Relaxed surfaces of CuHCSO5 (P21/c)

Miller indices refer to the conventional cell with roughly a = 8.0 Å, b = 4.8 Å, c = 11.6 Å, beta = 94.9°. A slab's termination, or an adsorbate's site, needn't be the most stable one. Unless it was free, the lattice is the bulk crystal's, which may come from another functional.

A (100) slab (8 C, 8 Cu, 8 H, 40 O and 8 S atoms), relaxed in r2SCAN+rVV10:
72
Lattice="4.7815 0 0 0 11.845 0 0 0 30.4335" pbc="T T F"
O 2.412 2.11 6.93
O 4.761 8.032 6.93
C 1.922 1.575 7.804
C 0.469 7.497 7.804
Cu 1.224 0.734 9.181
O 2.918 5.623 9.186
Cu 1.166 6.656 9.181
O 4.254 11.545 9.186
O 3.491 3.396 9.783
O 3.682 9.318 9.783
S 3.62 4.884 10.22
S 3.552 10.807 10.22
H 4.121 2.817 10.3
O 0.262 5.208 10.295
H 3.051 8.74 10.3
O 2.129 11.13 10.295
O 0.579 1.854 10.843
O 1.812 7.776 10.843
O 2.988 4.99 11.551
O 4.185 10.913 11.551
O 2.645 1.676 12.089
H 1.727 4.047 12.085
O 4.527 7.598 12.089
H 0.664 9.97 12.085
S 1.221 1.985 12.165
S 1.169 7.907 12.165
O 1.073 3.476 12.582
O 1.318 9.399 12.582
Cu 3.568 0.214 13.207
O 0.527 1.249 13.213
Cu 3.604 6.137 13.207
O 1.863 7.172 13.213
C 4.459 5.358 14.532
C 2.713 11.28 14.532
O 2.717 2.87 15.087
O 4.455 8.793 15.087
O 0.326 4.903 15.347
O 2.064 10.825 15.347
C 2.068 2.415 15.902
C 0.322 8.338 15.902
O 4.254 0.602 17.221
Cu 1.213 1.637 17.227
O 2.918 6.524 17.221
Cu 1.177 7.559 17.227
O 3.464 4.297 17.851
O 3.708 10.219 17.851
O 2.136 0.175 18.345
H 4.118 3.726 18.349
S 3.612 5.789 18.268
O 0.255 6.097 18.345
H 3.055 9.649 18.349
S 3.56 11.711 18.268
O 0.597 2.783 18.883
O 1.794 8.706 18.883
O 2.97 5.92 19.591
O 4.203 11.842 19.591
O 2.653 2.565 20.138
H 1.731 4.956 20.133
O 4.519 8.488 20.138
H 0.66 10.879 20.133
S 1.23 2.889 20.213
S 1.161 8.811 20.213
O 1.1 4.377 20.65
O 1.291 10.3 20.65
O 0.527 2.15 21.248
O 1.863 8.073 21.248
Cu 3.557 1.117 21.253
Cu 3.615 7.039 21.253
C 2.86 0.276 22.63
C 4.313 6.199 22.63
O 0.021 5.664 23.504
O 2.37 11.586 23.504

A (20-1) slab (12 C, 12 Cu, 12 H, 60 O and 12 S atoms), relaxed in r2SCAN+rVV10:
108
Lattice="4.7815 0 0 0 24.1315 0 0 0 30.7961" pbc="T T F"
O 0.032 8.013 7.115
C 0.5 7.172 7.719
O 3.463 2.628 8.014
H 4.047 1.915 8.31
O 2.939 4.925 8.304
Cu 1.173 5.854 8.666
S 3.628 3.859 9.01
O 0.285 4.091 9.136
O 2.336 13.428 9.119
C 1.88 12.603 9.753
O 3.677 8.062 10.188
O 3.014 3.452 10.266
O 4.243 10.358 10.406
H 3.044 7.336 10.468
O 1.817 6.266 10.636
Cu 1.221 11.314 10.749
O 0.04 18.824 10.931
S 3.544 9.301 11.115
O 2.12 9.578 11.298
C 0.498 18.03 11.603
O 4.534 5.642 11.73
S 1.174 5.909 11.916
Cu 3.587 3.859 12.197
O 3.483 13.526 12.195
O 4.177 8.939 12.4
O 2.925 15.829 12.361
H 4.113 12.808 12.497
O 1.874 4.856 12.636
H 0.659 7.863 12.57
O 2.57 0.009 12.672
O 0.578 11.767 12.71
Cu 1.159 16.789 12.657
O 1.312 7.157 12.839
C 4.443 2.656 13.145
S 3.623 14.787 13.092
O 0.268 15.063 13.261
C 1.998 23.46 13.381
O 0.31 1.915 13.717
O 2.637 11.177 13.831
S 1.212 11.437 14.001
O 3.68 19.059 14.012
O 4.232 21.368 14.163
H 3.058 18.346 14.334
Cu 3.56 9.409 14.354
O 2.997 14.455 14.388
Cu 1.212 22.336 14.48
H 1.703 13.404 14.614
O 1.781 17.318 14.599
O 0.514 10.389 14.731
O 4.42 5.697 14.904
O 1.059 12.699 14.904
S 3.538 20.327 14.904
O 2.112 20.593 15.076
C 2.69 8.214 15.308
C 0.3 4.98 15.488
O 4.503 16.733 15.72
O 3.45 0.495 15.893
O 2.03 7.497 15.892
S 1.147 16.998 15.892
O 2.905 2.805 16.065
O 4.172 20.008 16.197
H 4.093 23.922 16.182
Cu 3.603 14.99 16.316
Cu 1.169 3.785 16.442
O 0.606 22.87 16.408
H 0.667 18.979 16.462
O 1.841 15.958 16.633
S 3.603 1.757 16.795
O 1.29 18.267 16.784
O 0.246 2.017 16.965
O 2.701 11.279 17.079
C 4.389 13.866 17.415
O 2.659 22.262 17.535
C 2.053 10.538 17.652
S 1.233 22.539 17.704
O 3.703 6.038 17.957
O 2.968 1.427 18.086
O 0.179 13.185 18.124
Cu 3.55 20.536 18.139
H 3.05 5.331 18.226
O 4.265 8.338 18.16
H 1.723 0.386 18.299
O 1.786 4.255 18.396
O 0.534 21.497 18.435
Cu 1.196 9.335 18.599
O 1.092 23.799 18.601
S 3.564 7.286 18.88
O 2.143 7.552 19.066
C 2.889 19.296 19.193
O 4.511 3.616 19.498
S 1.154 3.893 19.681
O 2.431 18.502 19.865
Cu 3.611 1.88 20.047
O 4.208 6.928 20.16
H 0.653 5.858 20.328
O 1.853 2.836 20.39
O 0.623 9.742 20.531
O 1.287 5.133 20.608
C 4.271 0.592 21.043
O 2.675 9.104 21.66
O 4.727 23.898 21.677
S 1.237 9.335 21.786
Cu 3.564 7.34 22.13
O 0.548 8.269 22.492
H 1.657 11.279 22.486
O 1.072 10.566 22.782
C 2.89 6.022 23.077
O 2.422 5.181 23.682

A (10-1) slab (8 C, 8 Cu, 8 H, 40 O and 8 S atoms), relaxed in r2SCAN+rVV10:
72
Lattice="4.7815 0 0 0 13.5404 0 0 0 27.0937" pbc="T T F"
O 0.544 3.296 7.126
O 3.519 5.194 7.117
H 4.161 4.42 7.156
O 4.567 10.372 7.359
C 0.388 9.52 7.813
O 2.616 2.431 8.029
O 2.989 7.346 7.972
S 1.186 2.68 8.261
S 3.669 6.115 8.346
Cu 3.525 0.75 8.517
Cu 1.217 8.135 8.503
O 0.312 6.311 8.611
O 0.527 1.452 8.742
C 2.743 12.729 8.67
O 2.136 11.777 8.791
H 1.725 4.395 9.393
O 1.088 3.632 9.495
O 3.023 5.428 9.488
O 1.832 8.134 10.536
O 3.727 9.969 10.632
H 3.076 9.206 10.679
O 2.754 1.654 11.137
O 4.555 7.238 11.443
O 4.266 12.132 11.448
C 2.083 0.821 11.525
Cu 3.643 5.383 11.47
S 1.199 7.44 11.675
S 3.574 10.914 11.853
C 4.482 3.989 12.131
O 1.896 6.228 12.077
O 2.149 11.121 12.096
Cu 1.212 12.955 12.116
O 0.334 3.137 12.543
H 0.71 9.146 12.843
O 1.355 8.39 12.904
O 4.218 10.24 12.997
O 0.564 12.853 14.097
O 3.426 1.163 14.189
H 4.072 0.406 14.25
O 4.448 6.415 14.551
O 2.885 3.324 15.017
C 0.299 5.564 14.962
Cu 3.569 10.138 14.978
O 2.632 11.972 14.998
S 1.208 12.178 15.241
S 3.582 2.112 15.418
Cu 1.139 4.169 15.624
C 2.699 8.732 15.569
O 0.516 10.96 15.645
O 0.226 2.315 15.651
O 2.027 7.899 15.956
H 1.706 0.346 16.414
O 1.055 13.124 16.462
O 2.95 1.418 16.558
O 1.759 4.124 17.606
O 3.694 5.921 17.599
H 3.056 5.158 17.7
O 2.646 11.316 18.303
O 4.254 8.101 18.351
C 2.039 10.364 18.424
O 4.469 3.241 18.482
Cu 3.565 1.417 18.59
Cu 1.257 8.802 18.577
S 1.112 3.438 18.748
S 3.595 6.872 18.832
O 1.793 2.206 19.121
O 2.165 7.121 19.064
C 4.394 0.032 19.281
O 0.215 12.72 19.734
H 0.621 5.132 19.937
O 1.262 4.358 19.976
O 4.237 6.256 19.968

A (10-2) slab (12 C, 12 Cu, 12 H, 60 O and 12 S atoms), relaxed in r2SCAN+rVV10:
108
Lattice="4.7815 0 0 0 18.8759 0 0 0 27.5179" pbc="T T F"
O 2.191 5.06 6.651
O 0.2 14.498 6.651
C 2.723 5.993 7.018
C 4.449 15.431 7.018
O 1.939 0.97 7.253
O 0.451 10.408 7.253
Cu 3.421 7.506 7.576
Cu 3.751 16.944 7.576
H 3.086 1.994 7.7
O 2.515 9.25 7.748
H 4.086 11.432 7.7
O 4.657 18.687 7.748
O 3.736 2.725 7.951
O 3.437 12.163 7.951
O 0.415 8.103 8.091
S 1.092 9.41 8.077
O 1.975 17.541 8.091
S 1.299 18.848 8.077
S 3.568 3.15 9.425
S 3.604 12.588 9.425
O 4.253 4.438 9.512
O 2.919 13.876 9.512
O 1.369 0.416 9.573
O 1.022 9.854 9.573
O 2.141 3.253 9.722
O 0.25 12.691 9.722
H 0.724 1.157 9.75
H 1.666 10.594 9.75
O 4.205 2.106 10.254
O 2.746 7.396 10.308
O 2.967 11.544 10.254
O 4.427 16.834 10.308
Cu 1.211 4.95 10.396
C 2.079 6.474 10.365
Cu 1.179 14.388 10.396
C 0.312 15.912 10.365
Cu 3.558 1.287 12.067
C 4.47 9.191 12.137
Cu 3.614 10.725 12.067
C 2.702 18.629 12.137
O 0.563 4.162 12.226
O 0.337 8.258 12.197
O 1.827 13.6 12.226
O 2.054 17.696 12.197
O 2.63 3.009 12.726
O 4.542 12.447 12.726
H 4.1 5.112 12.77
H 3.072 14.55 12.77
O 0.513 1.829 12.965
S 1.208 3.105 13.034
O 3.45 5.838 12.997
O 1.877 11.267 12.965
S 1.183 12.543 13.034
O 3.722 15.276 12.997
O 1.059 3.539 14.521
S 3.599 6.271 14.484
O 1.332 12.977 14.521
S 3.574 15.709 14.484
O 2.904 7.548 14.553
O 4.268 16.986 14.553
H 1.709 4.265 14.748
H 0.682 13.703 14.748
O 0.239 6.368 14.791
O 2.151 15.806 14.791
O 2.728 1.118 15.321
O 2.954 5.214 15.292
O 4.444 10.556 15.321
O 4.218 14.652 15.292
C 2.08 0.186 15.381
C 0.311 9.624 15.381
Cu 1.167 8.09 15.451
Cu 1.224 17.528 15.451
Cu 3.602 4.427 17.122
Cu 3.57 13.865 17.122
O 0.355 1.98 17.21
C 4.469 2.902 17.153
O 2.036 11.418 17.21
C 2.703 12.34 17.153
O 1.815 7.271 17.264
O 0.576 16.709 17.264
O 4.531 6.123 17.796
H 3.115 8.22 17.768
O 2.641 15.561 17.796
H 4.057 17.658 17.768
O 3.76 8.96 17.945
O 3.412 18.398 17.945
O 1.862 4.939 18.006
O 0.529 14.377 18.006
S 1.178 6.226 18.093
S 1.213 15.664 18.093
O 2.806 1.274 19.427
S 3.69 9.405 19.441
O 4.366 10.712 19.427
S 3.483 18.843 19.441
O 1.345 6.652 19.567
O 1.046 16.09 19.567
O 0.125 0.127 19.77
H 0.696 7.383 19.818
O 2.266 9.565 19.77
H 1.695 16.821 19.818
Cu 1.03 1.87 19.942
Cu 1.361 11.308 19.942
O 4.33 8.406 20.265
O 2.842 17.844 20.265
C 0.333 3.384 20.5
C 2.058 12.822 20.5
O 4.581 4.316 20.866
O 2.591 13.754 20.866
